Relaxed structures: ZnS0.3125Te0.6875/ZnTe on InP(001)

Each layer is strained to the substrate's lattice, and an alloy is one quasirandom cell.

A superlattice of the two layers (S9Te39Zn48), relaxed in r2SCAN:
96
Lattice="8.3226 0 0 0 8.3226 0 0 0 36.399" pbc="T T T"
Zn 8.31 4.2 0.676
Zn 4.142 4.144 0.767
Zn 0.143 8.282 0.889
Zn 3.988 8.302 0.951
Te 2.029 4.181 2.278
Te 6.267 4.191 2.291
S 2.035 8.282 2.329
Te 6.262 8.291 2.35
Zn 1.926 1.936 3.658
Zn 6.434 2.107 3.837
Zn 2.05 6.357 3.776
Zn 6.255 6.216 3.951
S 0.071 2.086 5.131
Te 4.118 2.088 5.097
S 0.051 6.236 5.12
S 4.094 6.223 5.093
Zn 0.023 8.311 6.324
Zn 0.14 4.185 6.428
Zn 4.133 8.151 6.418
Zn 3.99 4.311 6.514
S 2.046 4.201 7.885
Te 6.247 4.189 7.917
Te 2.053 8.31 7.944
Te 6.257 8.302 7.902
Zn 2.061 2.278 9.289
Zn 2.052 6.073 9.329
Zn 6.218 2.065 9.472
Zn 6.248 6.268 9.512
Te 0.04 2.084 10.979
Te 4.082 2.08 10.982
Te 4.094 6.24 10.994
Te 0.052 6.254 10.986
Zn 8.298 4.185 12.516
Zn 3.95 0 12.626
Zn 4.139 4.152 12.559
Zn 0.194 8.309 12.602
Te 6.255 8.305 13.99
Te 2.037 4.183 14.095
Te 6.247 4.189 14.097
S 2.048 8.298 14.076
Zn 1.932 1.924 15.442
Zn 6.424 2.047 15.564
Zn 2.055 6.386 15.552
Zn 6.239 6.29 15.664
S 4.124 6.293 16.845
S 0.045 2.041 16.874
Te 4.142 2.048 16.874
S 0.018 6.289 16.854
Zn 0.032 4.186 18.076
Zn 0.015 8.308 18.147
Zn 4.13 4.341 18.184
Zn 4.159 8.164 18.283
Te 6.27 4.193 19.697
Te 2.053 4.204 19.755
Te 2.053 8.297 19.802
Te 6.283 8.296 19.78
Zn 2.095 2.102 21.315
Zn 6.257 2.106 21.294
Zn 2.05 6.238 21.395
Zn 6.287 6.218 21.355
Te 0.009 2.09 22.906
Te 4.181 2.093 22.9
Te 4.18 6.237 22.919
Te 8.321 6.237 22.987
Zn 0.016 0.027 24.526
Zn 4.183 0.01 24.496
Zn 0.017 4.136 24.532
Zn 4.186 4.159 24.511
Te 2.106 0.004 26.103
Te 6.254 0.005 26.103
Te 2.105 4.156 26.102
Te 6.257 4.155 26.109
Zn 2.103 2.084 27.697
Zn 6.261 2.079 27.695
Zn 2.102 6.236 27.693
Zn 6.263 6.241 27.69
Te 0.015 2.081 29.282
Te 4.183 2.084 29.276
Te 0.015 6.229 29.282
Te 4.183 6.229 29.28
Zn 4.171 0 30.845
Zn 4.187 4.149 30.879
Zn 8.307 4.153 30.887
Zn 0.012 8.316 30.86
Te 2.097 0.003 32.428
Te 6.242 0.001 32.434
Te 2.09 4.145 32.447
Te 6.239 4.148 32.511
Zn 2.083 2.067 34.04
Zn 2.106 6.241 33.999
Zn 6.231 2.032 34.082
Zn 6.215 6.277 34.053
Te 0.016 2.029 35.64
Te 0.022 6.297 35.566
Te 4.133 2.018 35.664
Te 4.133 6.272 35.651
